Relaxed crystal structures

YCu5Al7 (Imm2), relaxed in r2SCAN:
{"group": "Imm2", "cell": {"a": 5.074, "b": 8.678, "c": 8.626}, "sites": [["Y", "2a", 0, 0, 0], ["Cu", "2b", 0, 0.5, 0.2733], ["Cu", "8e", 0.2486, 0.2527, 0.7475], ["Al", "2a", 0, 0, 0.3502], ["Al", "2a", 0, 0, 0.655], ["Al", "2b", 0, 0.5, 0.7266], ["Al", "4d", 0, 0.2899, 0.4925], ["Al", "4d", 0, 0.3481, 0.0075]]}

Y2CuAl (Fm-3m), relaxed in r2SCAN:
{"group": "Fm-3m", "cell": {"a": 7.132}, "sites": [["Y", "8c", 0.25, 0.25, 0.25], ["Cu", "4a", 0, 0, 0], ["Al", "4b", 0.5, 0.5, 0.5]]}

YCu2Al (Fm-3m), relaxed in r2SCAN:
{"group": "Fm-3m", "cell": {"a": 6.422}, "sites": [["Y", "4a", 0, 0, 0], ["Al", "4b", 0.5, 0.5, 0.5], ["Cu", "8c", 0.25, 0.25, 0.25]]}

Cu9Al16 (Fm-3m), relaxed in r2SCAN:
{"group": "Fm-3m", "cell": {"a": 11.508}, "sites": [["Cu", "4a", 0, 0, 0], ["Cu", "24e", 0.2492, 0, 0], ["Cu", "8c", 0.25, 0.25, 0.25], ["Al", "32f", 0.1287, 0.1287, 0.1287], ["Al", "32f", 0.3752, 0.3752, 0.3752]]}

Cu3Al5 (F-43m), relaxed in r2SCAN:
{"group": "F-43m", "cell": {"a": 11.441}, "sites": [["Cu", "4a", 0, 0, 0], ["Cu", "16e", 0.126, 0.126, 0.126], ["Cu", "16e", 0.6248, 0.6248, 0.6248], ["Al", "4b", 0.5, 0.5, 0.5], ["Al", "4c", 0.25, 0.25, 0.25], ["Al", "4d", 0.75, 0.75, 0.75], ["Al", "24f", 0.2456, 0, 0], ["Al", "24g", -0.0008, 0.25, 0.25]]}

Cu7Al16 (Fm-3m), relaxed in r2SCAN:
{"group": "Fm-3m", "cell": {"a": 11.42}, "sites": [["Cu", "24d", 0, 0.25, 0.25], ["Cu", "4b", 0.5, 0.5, 0.5], ["Al", "32f", 0.1242, 0.1242, 0.1242], ["Al", "32f", 0.3746, 0.3746, 0.3746]]}

YAl3 (Pm-3m), relaxed in BEEF-vdW:
{"group": "Pm-3m", "cell": {"a": 4.253}, "sites": [["Y", "1a", 0, 0, 0], ["Al", "3c", 0, 0.5, 0.5]]}
